Relaxed structures from a DFT study of an ordered monolayer of the carboxylic acid C19H38O2 (R-COOH → RCOO* + H*, R = octadecyl, H* on a surface anion) on bare α-Al2O3(0001)

They can include metastable forms, forms that only their symmetry keeps from distorting, and reference structures, such as a clean host or a free molecule. Many lattices were held, and may come from another functional. Learned potentials proposed many of the starting structures, and made any amorphous part.

A slab (8 Al, 19 C, 38 H and 14 O atoms), relaxed in rev-vdW-DF2 with the first 5 atoms held:
79
Lattice="4.4914 -1.5559 0 -0.8983 4.6676 0 0 0 54" pbc="T T F"
Al 0.001 0 1
O 2.917 -0.966 1.137
O 1.299 1.069 1.137
O 3.871 1.453 1.137
Al 0.899 2.593 2.002
Al 2.697 0.519 2.301
O -0.213 1.619 3.29
O 2.296 2.111 3.303
O 0.618 4.048 3.306
Al 4.489 -1.553 4.184
Al 0.906 2.594 4.637
O 3.129 -1.068 5.507
O 1.092 0.964 5.523
O 3.868 1.631 5.491
Al 2.668 0.512 6.447
Al -0.859 4.6 6.786
O 1.585 -0.494 7.606
O 2.497 1.96 7.638
O 4.157 -0.064 7.833
Al 1.027 2.604 8.281
H 3.604 -0.126 8.719
O 1.013 2.708 10.065
O 2.998 0.008 10.155
C 1.342 3.824 10.663
H -0.343 4.326 11.803
C 0.708 4.041 12.014
H 2.284 1.39 12.34
H 0.649 3.066 12.526
C 2.283 0.428 12.88
H 3.347 0.158 13.017
H 0.553 0.866 14.108
C 1.615 0.581 14.245
H 2.321 2.589 14.635
H 1.596 -0.399 14.76
C 2.303 1.606 15.144
H 3.364 1.318 15.276
H 0.589 2.05 16.39
C 1.649 1.756 16.516
H 3.258 -0.909 16.92
H 1.627 0.771 17.022
C 2.349 2.769 17.418
H 3.412 2.48 17.533
H 0.646 3.194 18.684
C 1.708 2.902 18.798
H 3.322 0.233 19.218
H 1.693 1.911 19.293
C 3.308 -0.76 19.708
H 4.371 -1.052 19.823
H 1.601 -0.348 20.971
C 2.663 -0.639 21.087
H 3.372 1.357 21.524
H 1.751 3.033 21.573
C 3.36 0.36 22.006
H -0.068 1.627 22.122
H 1.648 0.758 23.268
C 2.711 0.468 23.384
H 3.416 2.462 23.841
H 2.697 -0.531 23.862
C 3.403 1.461 24.315
H -0.026 2.727 24.433
H 1.684 1.844 25.57
C 2.747 1.554 25.69
H 4.341 -1.124 26.191
H 2.729 0.549 26.155
C 3.43 2.532 26.642
H 0.001 3.8 26.764
H 1.697 2.884 27.888
C 2.757 2.588 28.013
H 2.732 1.568 28.444
H -0.139 1.446 28.589
C 4.327 -1.135 29.007
H 0.894 0.125 29.138
H 2.584 -0.788 30.231
C 3.631 -1.116 30.368
H 2.673 2.518 30.755
H -0.112 2.376 31.041
C -0.174 1.334 31.397
H 0.856 0.993 31.597
H 3.774 -0.218 32.355

A slab (8 Al, 19 C, 38 H and 14 O atoms), relaxed in rev-vdW-DF2 with the first 5 atoms held:
79
Lattice="4.4914 -1.5559 0 -0.8983 4.6676 0 0 0 54" pbc="T T F"
Al 0.001 0 1
O 2.917 -0.966 1.137
O 1.299 1.069 1.137
O 3.871 1.453 1.137
Al 0.899 2.593 2.002
Al 2.697 0.518 2.301
O -0.212 1.619 3.289
O 2.297 2.11 3.303
O 0.619 4.047 3.306
Al 4.49 -1.554 4.184
Al 0.907 2.593 4.637
O 3.13 -1.069 5.507
O 1.093 0.963 5.522
O 3.869 1.631 5.491
Al 2.668 0.511 6.448
Al -0.859 4.598 6.785
O 1.585 -0.495 7.606
O 2.497 1.959 7.638
O 4.155 -0.066 7.833
Al 1.026 2.602 8.279
H 3.604 -0.13 8.722
O 1.017 2.698 10.064
O 3.01 -0.008 10.158
C 1.366 3.799 10.673
H -0.243 4.403 11.878
C 0.78 4.01 12.047
H 0.123 1.986 12.358
H 2.247 0.142 12.547
C 0.705 2.746 12.903
H 1.723 2.329 13.027
H 3.568 1.874 14.152
C 0.091 3.005 14.277
H 3.914 -0.578 14.617
H 0.676 3.781 14.809
C 0.009 1.753 15.146
H 1.024 1.328 15.269
H 2.872 0.873 16.4
C 3.888 0.447 16.523
H 2.314 3.089 16.867
H -0.016 2.778 17.052
C 3.805 -0.805 17.392
H 0.327 0.322 17.512
H 2.184 -0.116 18.649
C 3.197 -0.547 18.77
H 1.624 2.096 19.122
H 3.79 0.228 19.294
C 2.213 2.874 19.646
H 3.227 2.447 19.773
H 0.585 3.567 20.89
C 1.598 3.14 21.019
H 0.914 1.121 21.394
H 3.085 -0.748 21.539
C 1.512 1.901 21.906
H 2.524 1.469 22.03
H -0.105 2.611 23.155
C 0.91 2.186 23.28
H 0.233 0.173 23.699
H 1.504 2.975 23.782
C 0.833 0.963 24.19
H 1.848 0.536 24.314
H 3.719 0.144 25.438
C 0.243 1.276 25.564
H 0.842 2.074 26.044
H 3.158 2.385 26.032
C 0.173 0.072 26.5
H 1.187 -0.355 26.623
H 3.071 -0.72 27.747
C 4.089 -1.137 27.872
H 0.199 1.232 28.323
H 2.527 1.538 28.406
C 3.135 2.354 28.844
H -0.339 3.491 28.972
H 1.541 3.131 30.074
C 2.567 2.739 30.21
H 4.053 -1.088 30.621
H 1.959 0.738 30.832
C 2.546 1.589 31.214
H 3.566 1.221 31.417
H 2.104 1.899 32.174

A slab (8 Al, 19 C, 38 H and 14 O atoms), relaxed in rev-vdW-DF2 with the first 5 atoms held:
79
Lattice="4.4914 -1.5559 0 -0.8983 4.6676 0 0 0 54" pbc="T T F"
Al 0.001 0 1
O 2.917 -0.966 1.137
O 1.299 1.069 1.137
O 3.871 1.453 1.137
Al 0.899 2.593 2.002
Al 2.695 0.517 2.3
O -0.218 1.622 3.302
O 2.298 2.109 3.306
O 0.612 4.042 3.288
Al 0.007 -0.001 4.18
Al 0.893 2.585 4.639
O 3.068 -1.054 5.503
O 1.105 0.937 5.507
O -0.618 3.235 5.511
Al 2.708 0.546 6.468
Al 3.515 3.113 6.767
O 2.395 1.98 7.613
O 4.07 -0.029 7.653
O 1.45 -0.462 7.8
Al 0.881 2.489 8.286
H 1.346 0.013 8.715
O 1.105 2.613 10.074
O 0.983 0.381 10.184
C 1.156 1.492 10.73
C 1.482 1.575 12.203
H 2.57 1.374 12.269
H -0.107 4.244 12.55
H 1.331 2.607 12.557
H 4.141 -0.736 13.07
C 0.725 0.557 13.052
H 2.33 0.163 14.438
C 1.262 0.454 14.477
H -0.393 3.13 14.836
H 1.239 1.447 14.965
C -0.395 4.116 15.339
H 3.033 2.862 15.406
H 1.248 3.667 16.671
C 0.183 3.963 16.745
H 3.921 0.411 17.077
H 1.077 0.278 17.256
C -0.561 2.942 17.601
H 2.869 1.688 17.693
H 1.103 2.469 18.899
C 0.039 2.76 18.995
H 3.79 -0.802 19.303
H 0.041 3.732 19.526
C 3.803 0.164 19.843
H 2.742 0.46 19.956
H 0.997 1.23 21.107
C -0.065 1.52 21.224
H 2.801 2.619 21.539
H -0.054 2.487 21.764
C 3.715 -1.082 22.078
H 2.653 -0.792 22.204
H 0.925 -0.009 23.324
C 4.355 -1.276 23.453
H 2.742 1.378 23.791
H -0.12 1.248 23.989
C 2.756 2.349 24.321
H 1.695 2.636 24.452
H -0.024 3.44 25.56
C 3.407 2.173 25.692
H 2.699 0.162 26.074
H 3.427 3.149 26.214
C 2.716 1.144 26.585
H 1.656 1.432 26.72
H -0.051 2.255 27.81
C 3.383 1 27.951
H 3.419 1.991 28.443
H 1.77 3.673 28.409
C 2.698 0.005 28.885
H 1.641 0.303 29.023
H -0.063 1.134 30.102
C 3.382 -0.095 30.249
H 3.444 0.913 30.696
H 1.714 2.607 30.799
C 1.783 3.624 31.218
H 0.756 3.963 31.432
H 3.216 -1.112 32.178

A slab (24 Al, 38 C, 76 H and 40 O atoms), relaxed in rev-vdW-DF2 with the first 15 atoms held:
178
Lattice="2.6948 7.7793 0 -5.3896 6.2234 0 0 0 54" pbc="T T F"
Al -0.897 4.668 1
Al -5.389 6.224 1
Al -1.796 9.335 1
O -0.621 3.009 1.137
O -2.472 5.258 1.137
O 0.401 5.737 1.137
O -4.091 7.293 1.137
O -1.519 7.677 1.137
O 1.121 8.369 1.137
O -3.37 9.925 1.137
O -0.498 10.404 1.137
O -2.417 12.344 1.137
Al 0.899 2.594 2.002
Al -3.592 4.149 2.002
Al 0.001 7.261 2.002
Al -2.693 6.739 2.304
Al 0.894 9.852 2.305
Al -3.589 11.414 2.303
O -0.21 1.617 3.3
O -2.18 3.664 3.325
O 0.601 4.041 3.295
O -3.882 5.61 3.315
O -1.118 6.293 3.288
O 1.402 6.772 3.296
O -3.091 8.348 3.3
O -0.278 8.712 3.284
O -2.024 10.948 3.323
Al -0.896 4.702 4.201
Al 2.675 7.769 4.214
Al -1.765 9.318 4.217
Al 0.894 2.594 4.523
Al 0.004 7.258 4.656
Al -0.899 11.913 4.663
O -2.294 5.159 5.502
O 0.206 5.606 5.49
O -1.525 7.893 5.475
O 1.301 8.265 5.486
O -0.707 10.273 5.51
O -2.401 12.587 5.531
O -0.535 3.164 5.623
O -4.268 7.254 5.581
O -3.302 9.787 5.59
Al 1.799 5.238 6.518
Al -2.621 6.761 6.512
Al 0.836 9.805 6.612
Al -0.983 4.694 6.82
Al 2.607 7.745 6.839
Al -1.789 9.321 6.874
Al 0.866 2.537 7.138
O -2.096 3.563 7.639
O -2.964 8.198 7.636
O -0.412 1.504 7.675
O 0.587 4.213 7.687
O -1.286 6.214 7.686
O 1.484 6.65 7.659
O -0.301 8.859 7.732
O -2.218 10.879 7.651
O -3.891 5.768 7.779
Al -0.923 11.8 8.328
Al -0.023 7.248 8.354
H 0.619 4.512 8.712
H -3.78 6.276 8.687
O -3.589 4.206 10.094
O 0.606 4.848 10.06
O 0.23 7.075 10.149
O -3.486 6.454 10.245
C -3.334 5.323 10.748
C 0.634 5.948 10.665
H -1.231 3.769 11.671
H -2.633 10.772 11.71
C 1.173 5.959 12.083
H -0.055 10.757 12.068
H 1.232 3.811 12.155
C -2.84 5.13 12.165
H 1.818 6.85 12.193
C -2.09 3.81 12.365
H -2.227 6.01 12.424
C -3.487 10.874 12.404
H -3.727 5.169 12.828
H 0.318 6.126 12.768
H -0.069 2.161 13.258
H -1.455 9.28 13.312
H 1.063 9.211 13.637
H -3.014 8.546 13.683
C -1.608 3.585 13.796
C -2.998 10.7 13.841
C -0.927 2.225 13.957
C -2.312 9.339 14.01
H -0.907 4.389 14.098
H -2.295 11.509 14.121
H -2.466 3.65 14.495
H 1.54 4.553 14.545
H -4.293 6.747 14.835
H -0.289 7.622 14.857
H -1.859 6.877 15.189
H 2.222 7.558 15.172
C -0.452 1.933 15.379
C -1.832 9.029 15.428
C -5.165 6.792 15.517
C -1.158 7.659 15.544
H 0.251 2.725 15.706
H -1.124 9.814 15.762
H -1.314 1.985 16.073
H -2.69 9.074 16.128
H -3.132 5.1 16.396
H 0.882 5.947 16.396
H -0.677 5.166 16.692
H -1.996 12.105 16.707
C -4.71 6.477 16.941
C -0.696 7.316 16.961
C -4.012 5.123 17.069
C 0.001 5.958 17.067
H -4.028 7.276 17.294
H -0.011 8.107 17.324
H -0.196 0.28 17.62
H -1.569 7.333 17.644
H -1.975 3.439 17.946
H -3.347 10.487 17.93
H 0.492 3.464 18.222
H -0.834 10.429 18.247
C -3.566 4.799 18.494
C 0.446 5.613 18.489
C -2.857 3.45 18.616
C 1.159 4.265 18.598
H -2.895 5.601 18.859
H 1.116 6.412 18.865
H -0.436 5.616 19.159
H -1.753 12.591 19.165
H -0.824 1.761 19.49
H -2.188 8.797 19.467
H -3.738 8 19.767
H 0.318 8.751 19.796
C -2.414 3.122 20.041
C -3.785 10.15 20.022
C -3.07 8.803 20.137
C 0.99 9.552 20.162
H -1.743 3.923 20.409
H -3.117 10.951 20.396
H 0.722 3.93 20.691
H -0.602 10.912 20.71
H -5.067 6.298 21.042
H -1.04 7.102 21.02
H -2.597 6.322 21.328
H 1.461 7.077 21.356
C -2.625 8.474 21.563
C 1.436 9.228 21.587
C -1.922 7.122 21.691
C 2.138 7.876 21.715
H -0.583 2.248 21.949
H -1.951 9.274 21.928
H -3.507 8.491 22.232
H 0.555 9.247 22.258
H -3.93 4.612 22.598
H 0.093 5.414 22.575
H -1.468 4.647 22.891
H -2.798 11.627 22.911
C -1.477 6.8 23.119
C 2.585 7.555 23.142
C -0.785 5.443 23.249
C -2.115 12.421 23.272
H -4.815 6.794 23.499
H -0.794 7.595 23.477
H -2.357 6.831 23.791
H 1.707 7.587 23.816
H 1.252 3.726 24.125
H -0.085 10.695 24.149
H -0.303 2.943 24.487
H -1.645 9.919 24.508
C -0.335 5.118 24.675
C -1.667 12.094 24.697
C 0.369 3.766 24.784
C -0.969 10.738 24.807
H 0.339 5.919 25.032
H -3.685 5.113 25.055
H -1.212 5.137 25.347
H -2.545 12.116 25.368
H 0.71 3.564 25.812
H -0.63 10.534 25.835

A slab (24 Al, 38 C, 76 H and 40 O atoms), relaxed in rev-vdW-DF2 with the first 15 atoms held:
178
Lattice="2.6948 7.7793 0 -5.3896 6.2234 0 0 0 54" pbc="T T F"
Al -0.897 4.668 1
Al -5.389 6.224 1
Al -1.796 9.335 1
O -0.621 3.009 1.137
O -2.472 5.258 1.137
O 0.401 5.737 1.137
O -4.091 7.293 1.137
O -1.519 7.677 1.137
O 1.121 8.369 1.137
O -3.37 9.925 1.137
O -0.498 10.404 1.137
O -2.417 12.344 1.137
Al 0.899 2.594 2.002
Al -3.592 4.149 2.002
Al 0.001 7.261 2.002
Al -1.799 2.076 2.305
Al -2.693 6.746 2.297
Al -3.589 11.406 2.301
O -0.222 1.631 3.287
O -2.192 3.678 3.327
O 0.604 4.051 3.317
O -3.857 5.601 3.292
O -1.12 6.286 3.314
O 1.396 6.767 3.285
O -3.09 8.341 3.286
O -0.286 8.712 3.297
O -2.002 10.951 3.295
Al -2.689 13.989 4.146
Al -0.901 4.679 4.226
Al -1.803 9.333 4.196
Al 0.88 2.628 4.627
Al 0.009 7.243 4.629
Al -3.579 4.138 4.654
O -4.287 7.204 5.427
O 1.324 8.25 5.438
O 0.188 5.632 5.549
O -1.495 7.882 5.506
O -3.176 9.815 5.482
O -0.642 10.294 5.541
O -2.395 12.556 5.46
O -0.675 3.237 5.552
O -2.272 5.167 5.611
Al -2.761 6.828 6.36
Al 0.926 9.753 6.414
Al -3.587 11.375 6.489
Al -5.349 6.247 6.716
Al -1.736 9.323 6.839
Al -0.897 4.686 6.877
O 1.649 6.663 7.544
O -0.382 1.57 7.601
O -3.793 5.875 7.607
O -2.897 8.203 7.627
O 0.615 4.205 7.684
O -0.19 8.908 7.705
O -2.187 10.84 7.651
O -1.091 6.281 7.979
O -2.168 3.8 8.097
Al -4.445 8.789 8.204
Al -1.251 12.096 8.329
Al 0.334 7.381 8.365
H -1.903 6.379 8.523
H -1.724 3.357 8.89
O -2.238 12.51 9.853
O -4.424 8.632 10.003
O 0.998 7.035 10.066
O -1.21 2.828 10.455
C 2.032 6.36 10.456
C -0.085 2.388 10.777
H -2.288 10.129 11.357
H -3.921 6.409 11.514
H 0.946 5.106 11.774
C 1.91 5.648 11.784
H -1.36 11.518 11.916
H -3.086 7.86 12.044
C -2.295 10.959 12.088
C 0.151 1.78 12.153
C -3.94 7.202 12.282
H -0.737 1.169 12.395
H 1.795 6.433 12.559
H 0.139 2.614 12.882
H -2.451 4.956 13.029
H -0.981 8.731 13.009
H -1.584 6.421 13.502
H -0.121 10.196 13.475
C -2.266 10.397 13.508
C -3.737 6.583 13.665
C -0.998 9.571 13.732
H -3.163 9.779 13.706
C -2.441 5.774 13.776
H -4.597 5.931 13.919
H -2.298 11.23 14.239
H -3.732 7.384 14.432
H -0.983 3.511 14.588
H 0.443 7.365 14.6
H -0.064 4.974 14.968
H 1.322 8.842 15.016
C -0.828 9.026 15.149
C -2.211 5.192 15.172
C -0.93 4.364 15.292
C 0.458 8.216 15.312
H -1.699 8.398 15.418
H -3.078 4.564 15.456
H -2.18 6.018 15.91
H -0.824 9.868 15.87
H 0.506 2.115 16.142
H 1.899 5.984 16.163
H -3.93 9.789 16.477
H -2.563 13.67 16.521
C -0.678 3.835 16.705
C 0.685 7.684 16.726
C 0.585 2.982 16.826
C 1.957 6.847 16.856
H -1.553 3.24 17.034
H -0.188 7.077 17.037
H -0.611 4.69 17.407
H 0.732 8.536 17.433
H -3.39 6.958 17.692
H -2.015 10.827 17.716
H -3.742 4.492 18.04
H -2.413 8.398 18.009
C 0.845 2.478 18.247
C -3.18 12.561 18.274
C -3.294 7.83 18.369
C -1.925 11.697 18.396
H -0.035 1.905 18.599
H 1.331 5.758 18.618
H 0.936 3.345 18.931
H 2.292 7.202 18.963
H -1.889 5.582 19.241
H -0.519 9.452 19.261
H -2.231 3.109 19.58
H -0.903 7.016 19.558
C -3.032 7.336 19.793
C -1.665 11.201 19.818
C -1.788 6.455 19.916
C -0.42 10.324 19.939
H -3.916 6.772 20.152
H -2.548 10.635 20.175
H -2.932 8.207 20.469
H -1.568 12.071 20.496
H -0.391 4.205 20.801
H 0.982 8.077 20.816
H -0.729 1.733 21.133
H 0.595 5.639 21.116
C -1.533 5.963 21.342
C -0.163 9.83 21.362
C -0.292 5.08 21.474
C 1.08 8.95 21.491
H -2.42 5.403 21.699
H -1.048 9.268 21.719
H -1.433 6.836 22.016
H -0.064 10.702 22.038
H -4.278 9.064 22.361
H -2.908 12.932 22.374
H -4.621 6.589 22.686
H -3.299 10.502 22.676
C -0.04 4.592 22.901
C 1.335 8.461 22.917
C 1.207 3.716 23.035
C 2.58 7.583 23.047
H -0.923 4.027 23.257
H 0.451 7.897 23.274
H -1.266 1.555 23.591
H 0.052 5.466 23.576
H -2.774 7.679 23.915
H -1.401 11.546 23.923
H -3.098 5.194 24.283
H -1.778 9.108 24.273
C -3.926 9.449 24.461
C -2.551 13.317 24.472
C -4.008 4.647 24.582
C -2.687 8.56 24.572
H 0.575 2.673 24.819
H 1.95 6.542 24.832
H -5.137 6.41 25.143
H -3.82 10.322 25.132
H -2.536 8.197 25.601
H -1.161 12.062 25.61

A slab (24 Al, 38 C, 76 H and 40 O atoms), relaxed in rev-vdW-DF2 with the first 15 atoms held:
178
Lattice="2.6948 7.7793 0 -5.3896 6.2234 0 0 0 54" pbc="T T F"
Al -0.897 4.668 1
Al -5.389 6.224 1
Al -1.796 9.335 1
O -0.621 3.009 1.137
O -2.472 5.258 1.137
O 0.401 5.737 1.137
O -4.091 7.293 1.137
O -1.519 7.677 1.137
O 1.121 8.369 1.137
O -3.37 9.925 1.137
O -0.498 10.404 1.137
O -2.417 12.344 1.137
Al 0.899 2.594 2.002
Al -3.592 4.149 2.002
Al 0.001 7.261 2.002
Al 1.792 5.186 2.303
Al -2.69 6.749 2.303
Al 0.899 9.849 2.304
O -0.222 1.632 3.291
O -2.188 3.692 3.307
O 0.624 4.041 3.292
O -3.882 5.599 3.306
O -1.13 6.266 3.326
O 1.412 6.771 3.316
O -3.1 8.33 3.284
O -0.295 8.727 3.31
O -2.007 10.955 3.295
Al -0.001 0.036 4.201
Al -0.844 4.638 4.215
Al -1.838 9.32 4.213
Al -0.905 11.935 4.507
Al 0.897 2.589 4.682
Al -0.015 7.25 4.663
O -0.656 3.235 5.514
O 0.174 5.608 5.516
O -4.279 7.162 5.498
O -1.547 7.903 5.467
O 1.326 8.255 5.454
O -3.194 9.833 5.492
O -0.668 10.429 5.572
O -2.327 12.506 5.625
O -2.431 5.077 5.714
Al 0.928 9.797 6.476
Al 1.731 5.156 6.646
Al -2.678 6.819 6.553
Al 2.612 7.823 6.831
Al -0.867 4.711 6.9
Al -1.85 9.318 6.857
Al -0.969 11.912 7.054
O -0.265 8.889 7.524
O 1.486 6.703 7.645
O -0.383 1.588 7.66
O 0.59 4.196 7.748
O -3.907 5.786 7.708
O -1.287 6.255 7.699
O -2.991 8.228 7.661
O -2.205 10.871 7.671
O -2.102 3.553 7.766
Al -0.02 7.342 8.3
Al -4.491 8.81 8.352
H -2.103 3.063 8.664
H -3.862 6.082 8.735
O 0.074 7.742 10.037
O -3.796 6.458 10.069
O -4.215 8.677 10.135
O 0.63 9.959 10.122
C -3.753 7.572 10.65
C 0.547 8.825 10.629
H -1.569 6.219 11.635
H -2.937 13.277 11.552
H 0.884 6.421 12.033
C -3.136 7.636 12.029
H -2.482 8.526 12.063
C 1.001 8.579 12.06
H -3.076 5.494 12.168
H -1.009 1.618 12.337
C 1.63 7.196 12.276
C -2.395 6.34 12.358
H 0.107 8.691 12.708
H -3.95 7.839 12.753
H -1.774 11.698 13.127
H -0.369 4.735 13.241
H -3.344 11.034 13.587
H -1.934 4.062 13.693
C 2.157 6.968 13.693
C -1.85 6.215 13.778
C -2.599 11.807 13.858
C -1.198 4.843 13.968
H -5.182 6.19 13.953
H -1.117 7.017 13.993
H 1.331 7.085 14.424
H -2.671 6.342 14.512
H -0.556 10.087 14.709
H 0.817 3.112 14.8
H -2.128 9.371 15.089
H -0.764 2.411 15.17
C -2.071 11.529 15.266
C -0.679 4.564 15.375
C -1.413 10.154 15.408
C -0.039 3.181 15.501
H -1.34 12.314 15.548
H 0.057 5.339 15.665
H -2.903 11.612 15.994
H -1.514 4.648 16.1
H -3.391 7.688 16.348
H 0.637 8.461 16.29
H -0.925 7.696 16.607
H -4.957 6.924 16.651
C -0.932 9.85 16.828
C 0.438 2.851 16.914
C -4.27 7.711 17.021
C -0.242 8.492 16.963
H -0.238 10.648 17.159
H 1.138 3.638 17.258
H -1.796 9.893 17.522
H -0.425 2.886 17.607
H -2.226 6.022 17.888
H 1.802 6.815 17.853
H 0.25 6.021 18.148
H -3.777 5.221 18.171
C -3.825 7.369 18.442
C 0.204 8.172 18.391
C 0.917 6.824 18.518
C -3.112 6.022 18.552
H -3.155 8.168 18.818
H 0.874 8.976 18.755
H -4.707 7.373 19.113
H -0.678 8.185 19.062
H -1.073 4.338 19.426
H -2.436 11.363 19.401
H -2.622 3.536 19.718
H 1.401 4.346 19.698
C 1.357 6.496 19.946
C -2.674 5.684 19.977
C -1.957 4.339 20.092
C -3.32 11.372 20.068
H 2.024 7.299 20.318
H -2.01 6.487 20.354
H -3.56 5.686 20.642
H 0.472 6.504 20.612
H 0.074 2.648 20.973
H -1.293 9.675 20.952
H -1.48 1.86 21.275
H -2.848 8.892 21.261
C -1.517 4.01 21.518
C -2.88 11.044 21.495
C -0.809 2.661 21.642
C -2.174 9.693 21.623
H -0.847 4.811 21.888
H -2.208 11.844 21.864
H -2.401 4.021 22.185
H 1.626 4.835 22.162
H -4.178 7.181 22.523
H -0.153 7.99 22.507
H -1.712 7.218 22.817
H 2.347 7.964 22.829
C -0.365 2.336 23.069
C -1.729 9.37 23.05
C 0.33 0.98 23.195
C -1.033 8.015 23.179
H 0.315 3.131 23.432
H -1.048 10.166 23.411
H -1.246 2.361 23.74
H -2.608 9.397 23.723
H -3.024 5.486 24.071
H 1.009 6.302 24.058
H -0.545 5.513 24.411
H -1.884 12.48 24.427
C -4.614 6.874 24.62
C -0.586 7.687 24.605
C -3.909 5.523 24.728
C 0.122 6.337 24.713
H -3.943 7.675 24.982
H 0.083 8.49 24.967
H -0.105 0.666 25.289
H -1.466 7.701 25.274
H 0.459 6.134 25.742
H -3.571 5.319 25.756

A slab (16 Al, 19 C, 38 H and 26 O atoms), relaxed in rev-vdW-DF2 with the first 10 atoms held:
99
Lattice="2.6948 7.7793 0 -4.4914 1.5559 0 0 0 54" pbc="T T F"
Al -4.49 1.556 1
Al -0.897 4.668 1
O -1.574 0.59 1.137
O -3.192 2.625 1.137
O -0.621 3.009 1.137
O -2.472 5.258 1.137
O 0.401 5.737 1.137
O -1.519 7.677 1.137
Al -3.592 4.149 2.002
Al 0.001 7.261 2.002
Al -1.798 2.067 2.305
Al -2.69 6.749 2.302
O -0.203 1.623 3.302
O -2.162 3.664 3.326
O 0.619 4.032 3.298
O -1.125 6.283 3.302
O 1.388 6.783 3.289
O -0.295 8.733 3.303
Al -0.867 4.683 4.211
Al 2.669 7.776 4.222
Al -3.578 4.134 4.557
Al -0.003 7.272 4.657
O -1.397 0.496 5.486
O -2.332 5.126 5.542
O 0.201 5.6 5.487
O -1.537 7.906 5.471
O -3.371 2.589 5.587
O -0.497 3.172 5.642
Al -2.675 6.798 6.49
Al -1.836 1.998 6.631
Al -0.928 4.705 6.841
Al 2.635 7.72 6.87
Al 0.848 2.514 7.283
O -2.044 3.56 7.649
O -1.311 6.235 7.632
O 1.457 6.637 7.62
O -3.023 1.068 7.686
O -0.441 1.474 7.716
O 0.619 4.22 7.741
Al -0.044 7.245 8.29
H 0.778 4.572 8.769
O 1.009 4.943 10.092
O 0.146 7.041 10.062
C 0.8 6.063 10.626
H -1.265 8.735 11.202
H -0.748 0.61 11.401
C 2.414 7.508 11.875
C 1.366 6.382 11.985
H 1.809 5.469 12.413
H -2.254 2.321 12.489
H -3.46 3.608 12.565
H 0.538 6.712 12.638
C -3.075 2.725 13.112
C -4.184 1.677 13.229
H -1.087 8.556 13.738
H -0.55 3.738 13.776
H -1.722 5.062 13.797
H -0.498 0.505 13.886
C -1.377 4.176 14.368
C -2.52 3.165 14.468
H -2.167 2.274 15.027
H -3.339 3.596 15.077
H 1.128 5.201 15.053
H -0.044 6.526 15.075
C 0.297 5.637 15.642
C -0.847 4.626 15.73
H -0.508 3.739 16.302
H -1.678 5.064 16.32
H 1.628 7.984 16.346
H -1.694 8.214 16.321
C 1.969 7.095 16.913
C 0.825 6.084 17.005
H -2.712 1.884 17.591
H -3.877 3.212 17.613
H 1.165 5.197 17.576
H -0.005 6.522 17.595
C -3.539 2.324 18.183
C 2.501 7.54 18.275
H -1.033 3.328 18.844
H -1.652 8.207 18.844
H -2.191 4.663 18.874
H 1.673 7.979 18.867
C -1.853 3.773 19.442
C -3.004 2.771 19.544
H -2.668 1.883 20.115
H -3.829 3.217 20.135
H 0.66 4.781 20.087
H -0.499 6.113 20.135
C -0.157 5.22 20.694
C -1.306 4.217 20.799
H -2.113 7.808 21.344
H -0.964 3.327 21.364
H -2.126 4.661 21.397
H 1.206 7.583 21.419
C 1.541 6.666 21.931
C 0.401 5.655 22.05
H 0.751 4.762 22.6
H -0.416 6.087 22.657
H 1.934 6.956 22.917

A slab (16 Al, 19 C, 38 H and 26 O atoms), relaxed in rev-vdW-DF2 with the first 10 atoms held:
99
Lattice="2.6948 7.7793 0 -4.4914 1.5559 0 0 0 54" pbc="T T F"
Al -4.49 1.556 1
Al -0.897 4.668 1
O -1.574 0.59 1.137
O -3.192 2.625 1.137
O -0.621 3.009 1.137
O -2.472 5.258 1.137
O 0.401 5.737 1.137
O -1.519 7.677 1.137
Al -3.592 4.149 2.002
Al 0.001 7.261 2.002
Al -1.797 2.07 2.304
Al -2.691 6.747 2.301
O -0.201 1.621 3.293
O -2.174 3.668 3.318
O 0.623 4.04 3.305
O -1.124 6.282 3.3
O 1.39 6.778 3.292
O -0.296 8.729 3.307
Al -0.881 4.673 4.212
Al 2.67 7.779 4.213
Al -3.578 4.138 4.569
Al -0.001 7.278 4.649
O -1.373 0.492 5.46
O 0.165 5.624 5.497
O -1.53 7.877 5.49
O -3.351 2.582 5.586
O -0.546 3.177 5.563
O -2.301 5.136 5.564
Al 1.742 5.249 6.448
Al -1.789 1.982 6.584
Al -0.844 4.653 6.851
Al -1.801 9.245 6.858
Al -3.573 4.073 7.359
O 1.453 6.65 7.576
O -2.95 1.044 7.662
O -0.388 1.462 7.697
O -1.973 3.542 7.682
O 0.715 4.211 7.652
O -1.206 6.194 7.843
H -1.893 6.104 8.547
Al 0.13 7.36 8.588
O -1.328 7.705 9.881
H -2.096 2.172 9.962
H 0.005 1.458 10.088
O 1.188 7.185 10.09
C 2.477 7.168 10.193
C -4.111 2.21 10.746
H -2.563 4.481 10.757
C -2.606 2.324 10.928
H -0.158 3.859 10.964
C -2.26 3.705 11.488
H -2.254 1.534 11.613
H -0.136 0.827 11.709
C -0.797 3.921 11.865
H -0.883 6.078 11.868
H 1.533 5.518 12.243
H -2.879 3.89 12.387
H -0.471 3.106 12.54
C -0.595 5.265 12.561
C 0.813 5.546 13.08
H 0.501 7.673 13.066
H -1.301 5.328 13.412
H -1.516 8.898 13.493
H 1.124 4.75 13.784
C 0.866 6.904 13.776
H -0.993 1.655 14.235
C 2.229 7.339 14.311
H -3 3.156 14.569
H 0.138 6.907 14.611
C -0.538 0.945 14.955
H -1.892 8.158 15.049
C -3.693 3.067 15.43
H 0.132 3.571 15.419
H -1.87 5.211 15.69
H -1.242 0.906 15.81
H -3.213 2.357 16.131
C 0.646 2.872 16.109
C -2.526 5.048 16.569
H 1.227 5.522 16.666
H -0.733 7.147 16.909
H -0.031 2.766 16.98
H -1.988 4.33 17.217
C -2.714 6.369 17.315
C -1.407 7.015 17.778
H 2.349 7.491 17.761
H -2.327 1.367 18.095
H 1.124 4.644 18.195
H -0.879 6.328 18.467
C -1.621 8.366 18.461
H -3.777 3.277 18.847
C -3.028 1.255 18.946
H -1.269 3.437 19.249
H 2.183 6.68 19.32
C -3.269 2.625 19.582
H 0.178 8.373 19.672
C -1.991 3.305 20.073
H -3.977 2.513 20.424
H -2.2 4.302 20.495
H -1.494 2.705 20.852
